Crystal record: Zn2AgS4 (Fd-3m)

This crystal was modelled from Co2AgS4 (Fd-3m; itself a constructed crystal) by replacing Co by Zn.

VASP relaxed the cell in r2SCAN, with PBE PAW potentials (S, Zn, Ag), a 450 eV cutoff, Gaussian smearing of 0.1 eV. That geometry also served for the hybrid HSE06 (VASP). A copy was also relaxed with PBEsol (VASP) and the machine-learned potential SevenNet-0.

Computing times, on virtual CPUs of a shared Intel Xeon server
Method | k-points | One run
r2SCAN (VASP) | 6×6×6 | not given
r2SCAN (GPAW) | 6×6×6 | 8.3 min on 8 CPUs
PBEsol (VASP) | 6×6×6 | not given
TM (VASP) | 6×6×6 | not given
SCAN (VASP) | 6×6×6 | not given
HSE12s (VASP) | 3×3×3 | not given
HSE06 (VASP) | 6×6×6 | not given
SevenNet-0 | n/a | under 1 s on 1 CPU
One run is the wall time to compute the 14-atom cell from scratch, at fixed geometry with those k-points, plus any analysis of its bands, orbitals and charges, which differs between methods. HSE06 (VASP) takes its exact exchange from every second k-point along each axis.

The formation energy's elemental references include the S8 molecule. HSE06 tends to make a metal's bands too wide and its moments too large, so a GGA is often nearer to measurement. The density of states is a broadened average over interpolated bands, and can be 20% or more from the value at the Fermi level itself.

Cubic, Fd-3m (No. 227, origin choice 1), with a = 10.253 Å
S 32e (0.1146, 0.1146, 0.3854)
Zn 16d (0.1250, 0.1250, 0.6250)
Ag 8a (0, 0, 0)

At 0 K, SevenNet-0 finds no imaginary vibration at the zone centre.

Formation energy (eV/atom): r2SCAN gives −0.168, PBEsol gives −0.119, SevenNet-0 gives −0.110
Volume per atom (Å³): r2SCAN gives 19.25, PBEsol gives 18.70, SevenNet-0 gives 19.93
Bulk modulus (GPa): SevenNet-0 gives 64
Density of states within 0.4 eV of E_F (states/eV per atom): r2SCAN gives 0.84, HSE06 gives 0.71, PBEsol gives 0.82

It has no band gap in r2SCAN, and the states at the Fermi level are mainly S p. It has none in HSE06 either.